Relaxed surfaces of SnCHo3 (Pm-3m)

Miller indices refer to the conventional cell with roughly a = 4.8 Å. A slab's termination, or an adsorbate's site, needn't be the most stable one. Unless it was free, the lattice is the bulk crystal's, which may come from another functional.

A (100) slab (2 C, 6 Ho and 2 Sn atoms), relaxed in RPBE with the first 5 atoms held:
10
Lattice="4.9025 0 0 0 4.9025 0 0 0 22.6938" pbc="T T F"
Sn 0 0 10.121
Ho 2.451 2.451 10.121
Ho 2.451 0 12.573
Ho 0 2.451 12.573
C 2.451 2.451 12.573
Ho 2.451 0 7.58
Ho 0 2.451 7.58
C 2.451 2.451 7.761
Sn 0 0 14.812
Ho 2.451 2.451 14.956

A (100) slab (2 C, 6 Ho and 2 Sn atoms), relaxed in RPBE with the first 5 atoms held:
10
Lattice="4.9025 0 0 0 4.9025 0 0 0 22.6938" pbc="T T F"
Ho 2.451 0 6.33
Ho 0 2.451 6.33
C 2.451 2.451 6.511
Sn 0 0 8.871
Ho 2.451 2.451 8.871
Ho 2.451 0 11.369
Ho 0 2.451 11.369
C 2.451 2.451 11.437
Sn 0 0 13.612
Ho 2.451 2.451 13.776

A (100) slab (2 C, 6 Ho and 2 Sn atoms), relaxed in RPBE with the first 5 atoms held:
10
Lattice="4.9025 0 0 0 4.9025 0 0 0 22.6938" pbc="T T F"
Ho 2.451 2.451 6.488
Sn 0 0 6.632
Ho 2.451 0 8.871
Ho 0 2.451 8.871
C 2.451 2.451 8.871
Sn 0 0 11.386
Ho 2.451 2.451 11.388
C 2.451 2.451 13.737
Ho 2.451 0 13.92
Ho 0 2.451 13.92

A (100) slab with N added as an adsorbate (4 C, 12 Ho, 1 N and 4 Sn atoms), relaxed in RPBE with the first 10 atoms held:
21
Lattice="4.9025 4.9025 0 -4.9025 4.9025 0 0 0 22.6938" pbc="T T F"
Ho -2.451 2.451 6.488
Ho 2.451 2.451 6.488
Sn 0 0 6.632
Sn 0 4.903 6.632
C -2.451 2.451 8.871
Ho 0 2.451 8.871
C 2.451 2.451 8.871
Ho -2.451 4.903 8.871
Ho 2.451 4.903 8.871
Ho 0 7.354 8.871
Sn 0 4.902 11.224
Sn 0 0 11.417
Ho -2.45 7.353 11.448
Ho 2.45 7.353 11.448
C -2.451 7.353 13.775
C 2.451 7.353 13.775
Ho 0 2.61 14.054
Ho -2.293 4.902 14.058
Ho 2.293 4.902 14.058
Ho 0 7.194 14.06
N 0 4.904 14.513
